Relaxed structures from a DFT study of a Si dangling bond (backed by three Si, a model of the Pb1 centre) near the interface of SiO2 on Si(001) (model 2)

They can include metastable forms and reference structures, such as a clean host or a free molecule. Learned potentials proposed many of the starting structures, and made any amorphous part.

A reaction's end (H7O84Si167, charge -1), relaxed in HSE06:
258
Lattice="12.1738 0 0 0 12.1738 0 0.0833 -0.0539 29.9199" pbc="T T T"
H 12.005 8.09 0.068
H 12.032 10.433 0.245
Si 9.003 6.885 0.275
Si 7.041 10.747 0.58
Si 4.119 5.265 0.707
O 7.8 7.887 0.723
Si 0.99 0.462 0.844
O 8.519 5.512 0.975
Si 10.077 2.943 1.12
O 3.922 6.817 1.105
Si 11.093 7.689 1.149
Si 11.124 11.412 1.078
H 3.54 1.251 1.19
Si 0.008 4.086 1.237
O 2.146 11.519 1.197
Si 4.932 1.756 1.271
O 3 9.116 1.907
Si 7.296 8.835 1.979
Si 6.167 0.051 2.262
Si 1.172 2.363 2.303
Si 8.745 4.526 2.263
Si 9.949 0.997 2.393
Si 4.761 3.765 2.4
Si 3.543 7.669 2.444
Si 12.036 6.034 2.495
Si 10.943 9.6 2.493
Si 2.524 10.583 2.47
Si 5.58 8.009 3.549
Si 7.97 0.688 3.644
Si 6.753 4.251 3.574
Si 4.362 11.496 3.649
Si 2.973 3.022 3.703
Si 1.787 6.676 3.709
Si 9.003 9.183 3.664
Si 11.623 1.774 3.806
Si 10.262 5.43 3.847
Si 0.614 10.21 3.805
Si 6.134 6.119 4.913
Si 3.678 1.168 4.993
Si 7.293 2.456 5.024
Si 8.48 11.01 5.03
Si 10.969 3.602 5.138
Si 2.395 4.846 5.064
Si 9.626 7.335 5.058
Si 4.941 9.72 5.053
Si 0.039 12.1 5.103
Si 1.22 8.437 5.164
Si 4.292 5.48 6.321
Si 1.88 0.555 6.406
Si 5.474 1.826 6.379
Si 9.112 3.018 6.429
Si 7.854 6.693 6.424
Si 11.499 7.881 6.427
Si 3.096 9.09 6.413
Si 6.709 10.366 6.426
Si 10.338 11.534 6.396
Si 0.605 4.252 6.472
Si 4.872 3.658 7.73
Si 6.088 0.01 7.758
Si 9.738 1.181 7.762
Si 1.247 2.389 7.764
Si 8.502 4.858 7.768
Si 12.137 6.077 7.804
Si 3.679 7.27 7.752
Si 7.279 8.528 7.776
Si 10.935 9.723 7.774
Si 2.475 10.92 7.772
Si 7.922 0.578 9.114
Si 11.583 1.771 9.113
Si 3.057 3.033 9.117
Si 6.686 4.241 9.127
Si 1.826 6.705 9.113
Si 5.463 7.916 9.136
Si 9.111 9.115 9.124
Si 0.616 10.326 9.109
Si 4.282 11.567 9.124
Si 10.318 5.456 9.151
Si 3.662 1.2 10.491
Si 7.287 2.382 10.464
Si 10.943 3.592 10.456
Si 2.435 4.869 10.452
Si 6.1 6.094 10.471
Si 9.726 7.311 10.486
Si 1.222 8.528 10.497
Si 4.865 9.754 10.49
Si 8.526 10.94 10.488
Si 12.193 12.128 10.504
Si 9.118 2.954 11.804
Si 0.596 4.246 11.78
Si 4.272 5.477 11.805
Si 7.91 6.726 11.845
Si 11.544 7.934 11.846
Si 6.693 10.366 11.834
Si 1.855 0.559 11.868
Si 5.482 1.784 11.861
Si 3.039 9.18 11.858
Si 10.363 11.498 11.863
Si 1.244 2.437 13.126
Si 8.5 4.816 13.078
Si 12.12 6.065 13.119
Si 3.687 7.33 13.127
Si 9.71 1.129 13.199
Si 4.903 3.653 13.161
Si 7.349 8.599 13.206
Si 10.981 9.718 13.313
Si 2.428 10.939 13.338
Si 6.031 12.121 13.257
Si 11.596 1.79 14.435
Si 10.269 5.416 14.449
Si 1.8 6.734 14.36
Si 3.08 3.033 14.477
Si 6.742 4.258 14.511
Si 5.516 7.957 14.494
Si 7.871 0.511 14.584
Si 9.133 9.163 14.687
Si 4.263 11.494 14.739
Si 0.6 10.343 14.755
Si 2.542 4.977 15.665
Si 7.399 2.434 15.837
Si 10.968 3.591 15.763
Si 6.358 6.199 15.786
Si 9.399 7.107 15.841
Si 3.661 1.283 15.941
Si 12.152 0.144 16
Si 1.159 8.341 15.954
Si 4.857 9.562 16.103
Si 8.488 10.979 16.14
O 7.869 6.65 16.409
Si 0.61 4.48 16.923
Si 4.227 6.03 16.991
Si 11.482 7.28 17.096
Si 10.102 0.271 17.224
Si 5.558 1.985 17.175
Si 9.348 2.595 17.17
Si 1.79 0.925 17.328
Si 3.208 8.209 17.27
Si 6.745 9.962 17.527
O 12.114 5.846 17.562
O 5.317 3.339 18.042
O 5.997 0.849 18.241
H 2.162 11.977 18.224
Si 1.464 3.017 18.494
O 11.33 8.066 18.5
O 9.127 3.355 18.633
Si 4.277 4.409 18.664
O 2.991 8.485 18.88
O 2.9 3.617 18.999
Si 6.019 11.61 19.006
O 9.943 10.163 19.15
Si 7.285 8.406 19.34
O 8.837 7.864 19.41
Si 10.502 11.661 19.381
O 6.263 7.137 19.497
Si 10.255 8.639 19.531
O 4.539 11.361 19.622
O 0.503 2.965 19.797
O 12.07 11.714 19.837
O 4.886 4.943 20.062
Si 8.915 3.203 20.236
O 7.07 11.703 20.238
O 7.908 1.977 20.51
Si 2.939 8.307 20.49
O 9.65 0.061 20.633
Si 5.391 6.36 20.64
H 7.07 9.226 20.553
O 2.339 0.02 20.79
O 10.335 2.882 20.928
O 1.447 7.884 20.945
Si 8.127 0.461 21.016
O 8.263 4.49 20.977
O 4.08 7.257 20.987
O 10.986 8.643 20.957
Si 3.658 11.258 20.968
Si 11.915 2.767 21.195
O 3.238 9.723 21.186
Si 0.762 12.113 21.159
Si 12.2 7.899 21.724
O 0.196 1.325 21.756
O 11.707 6.369 21.825
O 6.323 5.981 21.916
O 4.55 11.695 22.229
O 0.116 3.856 22.307
Si 7.354 4.779 22.303
O 0.643 10.977 22.269
H 7.945 0.322 22.461
O 6.598 3.41 22.745
Si 12.001 5.287 22.975
O 0.113 8.64 23.166
Si 12.22 10.217 23.546
O 8.255 5.215 23.58
O 4.993 1.555 23.729
O 1.138 5.797 23.739
Si 4.611 -0.006 23.769
O 10.711 10.768 23.759
O 10.805 5.295 24.039
Si 6.116 2.641 24.09
O 3.16 11.917 24.427
Si 9.414 4.788 24.639
O 5.721 11.376 24.614
O 7.332 1.869 24.843
O 9.543 3.178 24.758
O 0.978 10.503 24.838
O 8.208 10.637 24.768
O 3.234 5.261 25.008
O 5.62 6.347 24.976
O 6.342 8.869 24.978
Si 9.732 11.09 25.011
O 5.458 3.743 25.053
O 9.657 0.532 25.216
Si 1.653 5.436 25.213
Si 6.737 10.386 25.364
Si 8.835 1.908 25.463
Si 4.734 5.098 25.501
Si 2.383 10.988 25.491
O 0.982 4.015 25.644
Si 6.046 7.595 25.907
O 3.299 9.72 25.898
O 9.173 5.464 26.091
O 1.282 6.657 26.208
O 10.332 10.145 26.165
O 2.933 2.507 26.524
O 0.468 1.602 26.843
Si 1.403 2.942 26.791
O 7.36 7.235 26.769
O 4.837 7.91 26.926
O 2.129 11.777 26.867
O 8.779 2.196 27.042
O 6.67 10.553 26.987
O 4.713 5.139 27.113
H 3.63 2.591 27.181
Si 8.249 6.003 27.311
Si 3.729 9.01 27.298
O 12.033 8.539 27.507
Si 1.091 7.458 27.608
Si 11.114 9.897 27.555
Si 0.892 0.254 27.675
O 7.269 4.782 27.749
O 11.946 11.276 27.755
O 2.431 8.311 27.948
O 5.381 2.902 28.115
O 1.212 3.715 28.176
Si 5.738 4.489 28.163
O 5.516 0.29 28.304
O 4.434 10.054 28.322
Si 5.85 10.866 28.385
O 9.238 0.148 28.563
Si 8.87 1.716 28.572
O 9.098 6.537 28.58
O 0.923 6.294 28.736
O 9.93 9.782 28.668
Si 5.855 1.674 29.081
O 1.308 0.722 29.163
O 7.442 1.869 29.304
Si 1.309 4.813 29.336
O 9.876 2.653 29.414
O 5.469 5.127 29.61
Si 9.399 11.051 29.607
O 2.862 4.772 29.835

A reaction's end (H7O84Si167, charge -1), relaxed in HSE06:
258
Lattice="12.1738 0 0 0 12.1738 0 0.0833 -0.0539 29.9199" pbc="T T T"
Si 9.087 6.928 0.296
Si 7.044 10.739 0.562
Si 4.108 5.268 0.704
O 7.835 7.916 0.691
Si 0.929 0.423 0.859
Si 11.258 7.732 0.899
O 8.538 5.544 0.966
Si 10.064 3.018 1.127
O 3.9 6.819 1.099
H 3.534 1.248 1.174
Si 4.922 1.762 1.261
Si 12.175 4.149 1.266
O 2.105 11.532 1.254
Si 10.931 11.602 1.313
O 3.019 9.135 1.919
Si 7.335 8.831 1.962
Si 6.154 0.044 2.237
Si 1.109 2.369 2.305
Si 8.732 4.589 2.273
Si 4.745 3.767 2.398
Si 3.535 7.671 2.444
Si 11.015 9.531 2.401
Si 9.931 1.136 2.493
Si 11.973 6.149 2.457
Si 2.522 10.581 2.512
Si 5.591 8.009 3.529
Si 6.742 4.267 3.57
Si 9.07 9.183 3.611
Si 7.939 0.654 3.654
Si 2.948 3.008 3.684
Si 1.754 6.681 3.685
Si 4.37 11.496 3.658
Si 0.603 10.193 3.808
Si 11.643 1.815 3.89
Si 10.278 5.453 3.852
Si 6.128 6.13 4.913
Si 3.676 1.17 4.987
Si 7.306 2.466 5.01
Si 2.376 4.851 5.038
Si 9.639 7.351 5.049
Si 4.949 9.71 5.047
Si 8.494 10.974 5.018
Si 0.04 12.087 5.112
Si 10.956 3.646 5.18
Si 1.219 8.427 5.169
Si 4.279 5.479 6.304
Si 1.883 0.552 6.409
Si 5.483 1.827 6.364
Si 9.106 3.018 6.446
Si 7.86 6.707 6.412
Si 11.499 7.882 6.436
Si 3.097 9.091 6.407
Si 6.714 10.359 6.422
Si 10.332 11.532 6.401
Si 0.613 4.267 6.484
Si 6.091 0.007 7.747
Si 4.876 3.662 7.716
Si 3.675 7.268 7.745
Si 9.734 1.177 7.768
Si 1.247 2.391 7.762
Si 8.497 4.87 7.766
Si 12.142 6.085 7.817
Si 7.28 8.526 7.778
Si 10.937 9.724 7.779
Si 2.478 10.917 7.773
Si 7.917 0.574 9.116
Si 11.583 1.772 9.112
Si 3.063 3.031 9.109
Si 6.684 4.248 9.123
Si 1.83 6.71 9.119
Si 5.46 7.913 9.131
Si 9.11 9.115 9.126
Si 0.618 10.329 9.111
Si 4.285 11.569 9.12
Si 10.318 5.456 9.152
Si 2.439 4.868 10.449
Si 3.664 1.2 10.489
Si 7.285 2.385 10.459
Si 10.942 3.592 10.455
Si 6.096 6.096 10.472
Si 9.726 7.311 10.487
Si 1.223 8.531 10.501
Si 4.864 9.752 10.486
Si 8.523 10.938 10.491
Si 12.194 12.13 10.505
Si 9.115 2.953 11.802
Si 0.598 4.245 11.777
Si 4.271 5.477 11.807
Si 7.908 6.726 11.845
Si 11.543 7.935 11.847
Si 6.69 10.363 11.835
Si 1.856 0.561 11.868
Si 5.483 1.786 11.859
Si 3.04 9.182 11.859
Si 10.362 11.498 11.863
Si 1.244 2.437 13.125
Si 8.499 4.816 13.077
Si 12.121 6.064 13.117
Si 3.685 7.331 13.128
Si 9.708 1.129 13.198
Si 4.902 3.653 13.162
Si 7.347 8.597 13.207
Si 10.98 9.718 13.314
Si 2.428 10.94 13.339
Si 6.029 12.12 13.254
Si 11.594 1.789 14.434
Si 10.269 5.415 14.447
Si 1.799 6.734 14.361
Si 3.078 3.033 14.478
Si 6.741 4.257 14.511
Si 5.514 7.955 14.496
Si 7.868 0.509 14.583
Si 9.131 9.162 14.687
Si 4.263 11.494 14.74
Si 0.599 10.343 14.756
Si 2.541 4.977 15.666
Si 7.395 2.431 15.835
Si 10.966 3.59 15.762
Si 6.357 6.197 15.788
Si 9.399 7.106 15.84
Si 3.659 1.282 15.94
Si 12.148 0.144 16
Si 1.157 8.34 15.955
Si 4.856 9.56 16.104
Si 8.485 10.978 16.141
O 7.869 6.649 16.408
Si 0.608 4.48 16.923
Si 4.226 6.028 16.993
Si 11.48 7.28 17.098
Si 10.099 0.27 17.225
Si 5.556 1.983 17.175
Si 9.343 2.595 17.167
Si 1.787 0.924 17.326
Si 3.207 8.207 17.271
Si 6.743 9.959 17.53
O 12.112 5.846 17.563
O 5.314 3.335 18.045
O 5.994 0.845 18.238
H 2.157 11.976 18.223
Si 1.462 3.015 18.492
O 11.326 8.064 18.503
O 9.114 3.359 18.627
Si 4.275 4.407 18.666
O 2.989 8.482 18.882
O 2.897 3.616 19.001
Si 6.011 11.608 19.007
O 9.932 10.157 19.153
Si 7.284 8.402 19.342
O 8.835 7.857 19.416
Si 10.491 11.655 19.383
O 6.26 7.134 19.497
Si 10.252 8.635 19.536
O 4.529 11.362 19.62
O 0.499 2.958 19.792
O 12.058 11.701 19.843
O 4.884 4.94 20.064
Si 8.905 3.202 20.229
O 7.057 11.702 20.243
O 7.895 1.978 20.502
Si 2.938 8.304 20.492
O 9.637 0.058 20.633
Si 5.39 6.358 20.642
H 7.068 9.223 20.554
O 2.326 0.013 20.787
O 10.325 2.868 20.912
O 1.446 7.884 20.95
Si 8.116 0.463 21.014
O 8.264 4.49 20.977
O 4.079 7.254 20.989
O 10.986 8.643 20.962
Si 3.649 11.257 20.965
Si 11.903 2.759 21.187
O 3.237 9.72 21.188
Si 0.751 12.106 21.162
Si 12.2 7.899 21.73
O 0.184 1.319 21.753
O 11.707 6.37 21.832
O 6.325 5.982 21.917
O 4.534 11.701 22.229
O 0.094 3.849 22.299
Si 7.362 4.785 22.308
O 0.635 10.98 22.282
H 7.936 0.332 22.46
O 6.611 3.417 22.757
Si 12.002 5.279 22.974
O 0.116 8.639 23.174
O 8.269 5.229 23.578
Si 12.226 10.214 23.562
O 5.002 1.558 23.724
O 1.158 5.758 23.723
Si 4.607 0.001 23.766
O 10.721 10.76 23.8
Si 6.12 2.644 24.097
O 10.818 5.299 24.051
O 3.157 11.942 24.439
Si 9.421 4.798 24.645
O 5.715 11.371 24.602
O 9.542 3.184 24.752
O 0.991 10.502 24.85
O 8.207 10.655 24.764
O 7.331 1.871 24.855
O 3.24 5.269 25.028
O 5.638 6.341 24.974
O 6.363 8.866 24.965
Si 9.727 11.101 25.033
O 5.452 3.74 25.059
O 9.66 0.544 25.233
Si 1.654 5.425 25.211
Si 6.736 10.387 25.353
Si 8.837 1.921 25.467
Si 4.743 5.103 25.508
Si 2.396 10.995 25.498
O 0.997 4.003 25.662
Si 6.073 7.593 25.899
O 3.332 9.735 25.878
O 9.18 5.462 26.098
O 1.249 6.659 26.172
O 10.293 10.168 26.217
O 2.933 2.478 26.569
Si 1.403 2.929 26.813
O 7.383 7.239 26.765
O 0.472 1.582 26.853
O 4.862 7.911 26.912
O 2.137 11.761 26.888
O 8.784 2.224 27.046
O 6.666 10.558 26.976
O 4.728 5.145 27.12
H 3.641 2.628 27.201
Si 8.272 6.013 27.331
Si 3.743 9.002 27.273
O 12.022 8.53 27.48
Si 1.082 7.45 27.583
Si 11.117 9.888 27.573
Si 0.895 0.239 27.688
O 7.283 4.794 27.765
O 11.969 11.248 27.801
O 2.44 8.289 27.884
O 5.402 2.909 28.112
O 1.187 3.682 28.205
Si 5.754 4.499 28.172
O 5.502 0.288 28.299
O 4.433 10.044 28.316
Si 5.844 10.864 28.374
O 9.288 0.178 28.551
Si 8.875 1.738 28.571
O 9.123 6.548 28.587
O 0.946 6.275 28.695
O 9.993 9.821 28.751
Si 5.853 1.67 29.073
O 1.272 0.699 29.193
O 7.444 1.836 29.304
Si 1.302 4.813 29.336
O 9.859 2.676 29.435
O 5.467 5.126 29.619
H 1.414 9.859 29.617
Si 9.413 11.106 29.619
O 2.859 4.756 29.829
H 0.871 9.405 29.861
